Relaxed surfaces of ErCrO3 (Pnma)

Miller indices refer to the conventional cell with roughly a = 5.5 Å, b = 7.5 Å, c = 5.2 Å. A slab's termination, or an adsorbate's site, needn't be the most stable one. Unless it was free, the lattice is the bulk crystal's, which may come from another functional.

A (121) slab with OH added as an adsorbate (12 Cr, 12 Er, 1 H and 37 O atoms, net moment 1 μB), relaxed in r2SCAN with the first 35 atoms held:
62
Lattice="7.566 0 0 -0.4643 10.6323 0 0 0 22.8625" pbc="T T F"
O 6.935 8.933 6.509
O 3.673 1.759 6.599
O -0.149 3.429 6.647
O 3.885 7.03 6.67
O 1.931 5.117 6.98
Er 1.903 2.819 7.339
Er 5.537 2.726 7.432
Cr 3.979 0.13 7.548
O 1.721 10.019 7.537
Cr -0.233 10.385 7.506
O 5.934 0.56 7.602
Cr 0.106 5.093 7.553
Cr 3.71 5.414 7.604
Er 5.709 7.722 7.703
Er 2.098 7.863 7.692
O 5.695 5.239 7.925
O 0.221 6.922 8.427
O 4.093 9.023 8.546
O 3.52 3.658 8.601
O 0.82 1.452 8.653
O 3.16 6.402 9.107
O 0.515 4.25 9.194
O 7.084 9.546 9.205
O 3.754 0.868 9.273
O 5.904 2.589 9.588
Er 5.824 0.179 9.879
Er 1.865 0.058 10.086
Cr 0.232 2.587 10.181
Cr 4.015 2.587 10.181
O 5.675 7.302 10.18
Cr 0 7.903 10.181
Cr 3.783 7.903 10.181
O 1.891 8.503 10.183
Er 6.165 5.115 10.276
Er 2.206 4.994 10.484
O 2.129 2.595 10.757
O 4.283 4.324 11.083
O 7.488 0.955 11.2
O 0.479 6.248 11.193
O 4.403 9.402 11.254
O 4.525 1.517 11.741
O 7.247 3.749 11.733
O 3.484 6.805 11.879
O -0.237 8.823 11.898
O 1.901 10.611 12.326
O 2.087 4.563 12.721
Er 5.417 8 12.683
Cr 3.859 10.422 12.74
Cr 4.062 5.026 12.814
Cr 0.237 5.397 12.84
O 5.925 5.784 12.824
Er 1.81 8.188 12.785
Er 2.5 2.389 12.907
Cr -0.053 10.596 12.907
Er 6.194 2.272 13.005
O 6.081 0.036 13.373
O 0.65 1.718 13.741
O 4.388 3.402 13.725
O 3.662 8.825 13.717
O 0.816 6.523 13.917
O 0.478 9.312 14.284
H 0.668 9.65 15.161

A (121) slab with OH added as an adsorbate (12 Cr, 12 Er, 1 H and 37 O atoms, net moment 1 μB), relaxed in r2SCAN with the first 35 atoms held:
62
Lattice="7.566 0 0 -0.4643 10.6323 0 0 0 22.8625" pbc="T T F"
O 6.935 8.933 6.509
O 3.673 1.759 6.599
O -0.149 3.429 6.647
O 3.885 7.03 6.67
O 1.931 5.117 6.98
Er 1.903 2.819 7.339
Er 5.537 2.726 7.432
Cr 3.979 0.13 7.548
O 1.721 10.019 7.537
Cr -0.233 10.385 7.506
O 5.934 0.56 7.602
Cr 0.106 5.093 7.553
Cr 3.71 5.414 7.604
Er 5.709 7.722 7.703
Er 2.098 7.863 7.692
O 5.695 5.239 7.925
O 0.221 6.922 8.427
O 4.093 9.023 8.546
O 3.52 3.658 8.601
O 0.82 1.452 8.653
O 3.16 6.402 9.107
O 0.515 4.25 9.194
O 7.084 9.546 9.205
O 3.754 0.868 9.273
O 5.904 2.589 9.588
Er 5.824 0.179 9.879
Er 1.865 0.058 10.086
Cr 0.232 2.587 10.181
Cr 4.015 2.587 10.181
O 5.675 7.302 10.18
Cr 0 7.903 10.181
Cr 3.783 7.903 10.181
O 1.891 8.503 10.183
Er 6.165 5.115 10.276
Er 2.206 4.994 10.484
O 2.124 2.585 10.773
O 4.264 4.313 11.076
O -0.027 0.897 11.15
O 0.515 6.294 11.221
O 4.398 9.412 11.251
O 7.196 3.686 11.703
O 4.512 1.559 11.82
O 3.476 6.779 11.806
O -0.236 8.828 11.975
O 1.877 10.504 12.387
Er 5.419 7.935 12.625
Er 1.851 8.071 12.583
O 2.06 4.606 12.738
O 5.862 5.785 12.683
Cr 0.351 0.049 12.796
Cr 4.051 5.031 12.801
Cr 3.865 10.414 12.756
Er 2.511 2.429 12.926
Cr 0.148 5.14 12.966
Er 6.22 2.434 13.233
O 6.099 0.057 13.409
O 0.691 1.627 13.735
O 3.639 8.757 13.664
O 4.304 3.458 13.79
O 0.642 6.811 13.969
O 7.271 4.197 14.278
H 0.744 6.584 14.897

A (121) slab with OH added as an adsorbate (12 Cr, 12 Er, 1 H and 37 O atoms, net moment 1 μB), relaxed in HSE06+D4 with the first 35 atoms held:
62
Lattice="7.566 0 0 -0.4643 10.6323 0 0 0 22.8625" pbc="T T F"
O 6.935 8.933 6.509
O 3.673 1.759 6.599
O -0.149 3.429 6.647
O 3.885 7.03 6.67
O 1.931 5.117 6.98
Er 1.903 2.819 7.339
Er 5.537 2.726 7.432
Cr 3.979 0.13 7.548
O 1.721 10.019 7.537
Cr -0.233 10.385 7.506
O 5.934 0.56 7.602
Cr 0.106 5.093 7.553
Cr 3.71 5.414 7.604
Er 5.709 7.722 7.703
Er 2.098 7.863 7.692
O 5.695 5.239 7.925
O 0.221 6.922 8.427
O 4.093 9.023 8.546
O 3.52 3.658 8.601
O 0.82 1.452 8.653
O 3.16 6.402 9.107
O 0.515 4.25 9.194
O 7.084 9.546 9.205
O 3.754 0.868 9.273
O 5.904 2.589 9.588
Er 5.824 0.179 9.879
Er 1.865 0.058 10.086
Cr 0.232 2.587 10.181
Cr 4.015 2.587 10.181
O 5.675 7.302 10.18
Cr 0 7.903 10.181
Cr 3.783 7.903 10.181
O 1.891 8.503 10.183
Er 6.165 5.115 10.276
Er 2.206 4.994 10.484
O 2.133 2.592 10.798
O 7.525 0.91 11.123
O 4.267 4.346 11.055
O 0.501 6.258 11.168
O 4.349 9.408 11.24
O 4.536 1.544 11.749
O 7.18 3.741 11.759
O 3.477 6.82 11.806
O -0.197 8.825 11.957
O 1.855 10.524 12.316
Er 5.397 8.08 12.636
Er 1.914 8.166 12.568
Cr 0.37 0.066 12.749
O 2.035 4.631 12.74
O 5.933 5.854 12.746
Cr 4.09 5.116 12.759
Cr 0.252 5.452 12.816
Cr 3.809 10.491 12.811
Er 2.548 2.405 13.019
Er 6.067 2.283 13.12
O 5.69 10.546 13.294
O 0.597 1.722 13.668
O 4.426 3.614 13.711
O 3.615 8.798 13.7
O 0.725 6.707 13.802
O 3.89 1.079 14.291
H 3.81 0.589 15.108

A (121) slab with CO added as an adsorbate (1 C, 12 Cr, 12 Er and 37 O atoms), relaxed in r2SCAN with the first 35 atoms held:
62
Lattice="7.566 0 0 -0.4643 10.6323 0 0 0 22.8625" pbc="T T F"
O 6.935 8.933 6.509
O 3.673 1.759 6.599
O -0.149 3.429 6.647
O 3.885 7.03 6.67
O 1.931 5.117 6.98
Er 1.903 2.819 7.339
Er 5.537 2.726 7.432
Cr 3.979 0.13 7.548
O 1.721 10.019 7.537
Cr -0.233 10.385 7.506
O 5.934 0.56 7.602
Cr 0.106 5.093 7.553
Cr 3.71 5.414 7.604
Er 5.709 7.722 7.703
Er 2.098 7.863 7.692
O 5.695 5.239 7.925
O 0.221 6.922 8.427
O 4.093 9.023 8.546
O 3.52 3.658 8.601
O 0.82 1.452 8.653
O 3.16 6.402 9.107
O 0.515 4.25 9.194
O 7.084 9.546 9.205
O 3.754 0.868 9.273
O 5.904 2.589 9.588
Er 5.824 0.179 9.879
Er 1.865 0.058 10.086
Cr 0.232 2.587 10.181
Cr 4.015 2.587 10.181
O 5.675 7.302 10.18
Cr 0 7.903 10.181
Cr 3.783 7.903 10.181
O 1.891 8.503 10.183
Er 6.165 5.115 10.276
Er 2.206 4.994 10.484
O 2.124 2.575 10.767
O 4.275 4.295 11.112
O 7.513 0.92 11.169
O 0.492 6.267 11.161
O 4.4 9.405 11.256
O 7.221 3.724 11.705
O 4.508 1.505 11.76
O 3.47 6.784 11.81
O -0.224 8.874 11.948
O 1.87 10.566 12.439
Er 5.457 7.941 12.653
Er 1.856 8.086 12.651
Cr 0.356 0.083 12.813
O 2.087 4.602 12.751
Cr 0.243 5.414 12.849
O 5.867 5.793 12.789
Cr 3.856 10.392 12.762
Er 2.502 2.44 12.915
Cr 4.028 5.1 12.883
Er 6.124 2.361 13.008
O 6.097 0.06 13.385
O 0.613 1.748 13.708
O 3.678 8.771 13.697
O 4.355 3.396 13.765
O 0.703 6.831 13.872
C 3.661 5.847 14.794
O 3.472 6.045 15.886

A (121) slab (16 Cr, 16 Er and 48 O atoms), relaxed in r2SCAN+rVV10+U:
80
Lattice="7.5539 0 0 -0.469 10.6142 0 0 0 25.5018" pbc="T T F"
O 6.913 8.936 7.736
O 3.687 1.775 7.858
O -0.133 3.405 7.883
O 3.882 7.033 7.92
O 1.945 5.096 8.206
Er 1.915 2.822 8.591
Er 5.547 2.727 8.693
Cr -0.25 10.386 8.747
Cr 3.994 0.14 8.809
Cr 0.118 5.08 8.779
O 1.717 10.016 8.813
O 5.93 0.568 8.875
Cr 3.713 5.405 8.851
Er 5.702 7.723 8.935
Er 2.102 7.86 8.941
O 5.696 5.207 9.164
O 0.225 6.902 9.623
O 4.09 9.025 9.799
O 0.812 1.462 9.888
O 3.516 3.671 9.871
O 0.538 4.244 10.431
O 3.152 6.392 10.356
O 7.046 9.519 10.436
O 3.772 0.889 10.536
O 5.907 2.614 10.846
Er 5.811 0.162 11.181
Er 1.87 0.057 11.259
Cr 0.25 2.567 11.427
O 5.658 7.256 11.352
Cr -0.016 7.845 11.375
Cr 3.795 7.908 11.423
O 1.876 8.474 11.389
Cr 4.025 2.615 11.453
Er 6.143 5.089 11.483
Er 2.225 4.978 11.729
O 2.136 2.604 12.045
O 4.283 4.331 12.391
O 0.522 6.25 12.421
O 7.486 0.924 12.456
O 4.348 9.388 12.57
O 7.217 3.711 12.932
O 4.548 1.561 13.046
O 3.49 6.849 13.081
O -0.271 8.768 13.111
O 1.875 10.496 13.457
Er 1.787 8.121 13.773
Er 5.422 8.011 14.019
Cr -0.014 10.485 14.049
O 2.136 4.626 14.112
Cr 0.216 5.191 14.079
Cr 4.027 5.254 14.127
Cr 3.761 10.533 14.075
Er 2.61 2.428 14.243
O 5.907 5.844 14.15
Er 6.223 2.324 14.321
O 5.659 10.486 14.655
O 0.708 1.596 14.966
O 4.519 3.581 15.066
O 0.86 6.707 15.146
O 3.473 8.856 15.071
O 3.668 1.024 15.614
O 0.496 9.429 15.631
O -0.079 4.075 15.702
O 3.787 6.197 15.879
O 5.87 7.892 16.338
O 6.104 1.917 16.627
Er 1.91 5.24 16.561
Er 5.863 5.376 16.567
Cr 0.486 2.345 16.693
O 2.294 3.084 16.689
Cr 0.299 7.695 16.651
Cr 3.894 8.019 16.723
Cr 4.262 2.714 16.755
Er 6.018 10.372 16.809
Er 2.097 10.277 16.911
O 2.067 8.004 17.296
O 0.793 0.71 17.644
O 0.129 6.066 17.581
O 4.144 9.694 17.619
O 4.653 4.163 17.766

A (100) slab (8 Cr, 8 Er and 24 O atoms), relaxed in r2SCAN+rVV10+U:
40
Lattice="5.1729 0 0 0 7.4713 0 0 0 25.6965" pbc="T T F"
O 0.812 3.889 7.848
O 0.812 7.317 7.848
O 3.095 5.603 8.443
Er 0.113 1.868 8.494
Cr 2.465 3.83 8.776
Cr 2.465 7.376 8.776
O 2.2 1.868 8.857
Er 0.027 5.603 8.973
O 4.158 0.422 9.823
O 4.159 3.313 9.823
O 1.657 4.145 10.448
O 1.656 7.061 10.448
Er 2.767 1.868 11.071
O 4.609 5.603 11.21
Cr 0.015 3.754 11.454
Cr 0.015 7.452 11.454
O 0.607 1.867 11.611
Er 2.529 5.603 11.909
O 3.61 0.423 12.565
O 3.61 3.312 12.565
O 1.023 4.158 13.131
O 1.023 7.048 13.131
Er 5.115 1.868 13.787
O 3.194 5.603 14.085
Cr 2.602 0.019 14.243
Cr 2.602 3.716 14.242
O 2.023 1.867 14.486
Er 0.181 5.603 14.625
O 4.243 0.409 15.248
O 4.243 3.325 15.249
O 1.572 4.158 15.873
O 1.572 7.049 15.873
Er 2.614 1.868 16.724
O 4.787 5.603 16.839
Cr 5.051 0.095 16.92
Cr 5.051 3.641 16.92
Er 2.699 5.603 17.202
O 0.509 1.868 17.253
O 3.398 0.154 17.848
O 3.398 3.582 17.848

A (001) slab (8 Cr, 8 Er and 24 O atoms), relaxed in r2SCAN+rVV10+U:
40
Lattice="5.5047 0 0 0 7.4713 0 0 0 25.0071" pbc="T T F"
O 4.611 0.18 7.807
O 4.611 3.554 7.809
O 2.94 5.604 8.177
Er 0.194 1.867 8.566
Er 5.139 5.603 8.643
Cr 2.904 3.773 8.657
Cr 2.904 7.435 8.656
O 2.47 1.868 8.963
O 1.116 4.155 9.63
O 1.115 7.055 9.629
O 3.779 4.116 10.3
O 3.778 7.094 10.299
O 5.226 1.869 10.626
Er 2.299 5.606 11.07
Cr 5.488 0.002 11.221
Cr 5.488 3.735 11.221
Er 3.063 1.868 11.254
O 0.178 5.604 11.808
O 1.624 0.457 12.21
O 1.623 3.277 12.212
O 4.375 0.459 12.795
O 4.377 3.278 12.797
O 2.931 5.603 13.2
Cr 2.736 0.001 13.786
Er 0.311 1.867 13.753
Cr 2.736 3.733 13.786
Er 5.051 5.601 13.937
O 2.474 1.867 14.381
O 1.026 4.113 14.708
O 1.026 7.091 14.707
O 3.867 4.152 15.378
O 3.868 7.052 15.377
O 5.222 1.867 16.044
Cr 0.152 7.434 16.35
Er 2.947 1.869 16.441
Cr 0.152 3.772 16.352
Er 2.387 5.604 16.364
O 0.187 5.603 16.83
O 1.858 0.182 17.198
O 1.859 3.555 17.2

A (121) slab (24 Cr, 24 Er and 72 O atoms), relaxed in r2SCAN+rVV10+U with the first 48 atoms held:
120
Lattice="7.5539 0 0 -0.469 10.6142 0 0 0 30.8088" pbc="T T F"
O 4.255 4.304 12.347
O 0.545 6.266 12.433
O 7.478 0.927 12.464
O 4.335 9.401 12.555
O 7.231 3.698 12.947
O 4.557 1.558 13.038
O 3.466 6.834 13.069
O -0.243 8.796 13.155
O 1.884 10.523 13.473
Er 1.791 8.11 13.835
Er 5.425 8.002 13.942
O 2.127 4.607 14.077
Cr 0.234 5.211 14.078
Cr 4.011 5.211 14.078
O 5.896 5.815 14.079
Cr 0 10.518 14.078
Cr 3.777 10.518 14.078
Er 2.598 2.42 14.213
Er 6.232 2.312 14.321
O 5.67 10.513 14.682
O 0.712 1.626 15
O 4.557 3.588 15.086
O 3.466 8.864 15.118
O 0.792 6.723 15.208
O 3.688 1.021 15.6
O -0.076 4.156 15.723
O 0.545 9.495 15.691
O 3.768 6.118 15.808
O 5.896 7.845 16.127
Er 5.802 5.432 16.488
Er 1.882 5.324 16.595
O 6.139 1.929 16.73
Cr 0.469 2.533 16.731
Cr 4.246 2.533 16.731
O 2.353 3.138 16.732
Cr 0.234 7.84 16.731
Cr 4.011 7.84 16.731
Er 6.141 10.357 16.867
Er 2.22 10.249 16.974
O 2.127 7.836 17.335
O 1.014 0.911 17.74
O 4.255 9.563 17.654
O -0.076 6.186 17.771
O 4.804 4.046 17.862
O 4.557 6.817 18.345
O -0.323 8.957 18.254
O 3.935 1.478 18.376
O 0.226 3.441 18.462
O 3.677 1.763 7.849
O 6.926 8.908 7.756
O -0.148 3.411 7.886
O 3.877 7.03 7.92
O 1.929 5.099 8.212
Er 1.903 2.814 8.577
Er 5.536 2.719 8.69
Cr 3.989 0.127 8.801
Cr 0.104 5.081 8.79
Cr 3.704 5.402 8.847
O 1.713 10.009 8.808
Cr -0.25 10.374 8.753
O 5.928 0.559 8.867
Er 2.087 7.853 8.935
Er 5.696 7.712 8.953
O 5.684 5.217 9.182
O 0.22 6.897 9.654
O 3.505 3.656 9.849
O 4.085 9.017 9.797
O 0.806 1.457 9.885
O 0.518 4.243 10.44
O 3.15 6.393 10.351
O 7.045 9.52 10.45
O 3.767 0.875 10.526
O 5.901 2.605 10.841
Er 5.809 0.168 11.176
Er 1.868 0.059 11.274
Cr 0.242 2.561 11.426
Cr 4.017 2.598 11.433
O 5.658 7.267 11.394
Cr -0.006 7.856 11.399
Cr 3.776 7.909 11.421
O 1.874 8.482 11.397
Er 6.14 5.091 11.511
Er 2.211 4.977 11.708
O 2.13 2.581 12.03
O 2.35 5.163 18.779
Er 2.269 2.768 19.101
Er 5.895 2.654 19.298
O 6.377 0.477 19.415
Cr 0.464 5.146 19.376
Cr 4.238 5.183 19.383
O 2.137 9.877 19.411
Cr 0.235 10.449 19.387
Cr 4.018 10.503 19.409
Er 2.613 7.685 19.535
Er 6.226 7.576 19.632
O 6.133 5.139 19.968
O 0.714 6.869 20.283
O 3.963 3.502 20.369
O 4.52 8.839 20.359
O 1.331 1.351 20.458
O 3.674 6.288 20.924
O 0.976 4.089 20.96
O -0.073 9.341 21.012
O 4.261 0.847 21.155
O 6.35 2.527 21.627
Er 6.338 0.033 21.855
O 6.107 7.185 21.941
Er 1.925 10.505 21.874
Cr 0.776 2.343 21.962
Cr 4.377 2.664 22.019
Cr 0.492 7.617 22.008
O 2.299 8.35 22.001
Er 6.499 5.026 22.119
Cr 4.261 7.985 22.055
Er 2.577 4.931 22.232
O 2.551 2.645 22.597
O 0.604 0.714 22.889
O 4.629 4.333 22.923
O 0.803 5.982 22.96
O 4.639 9.451 23.053
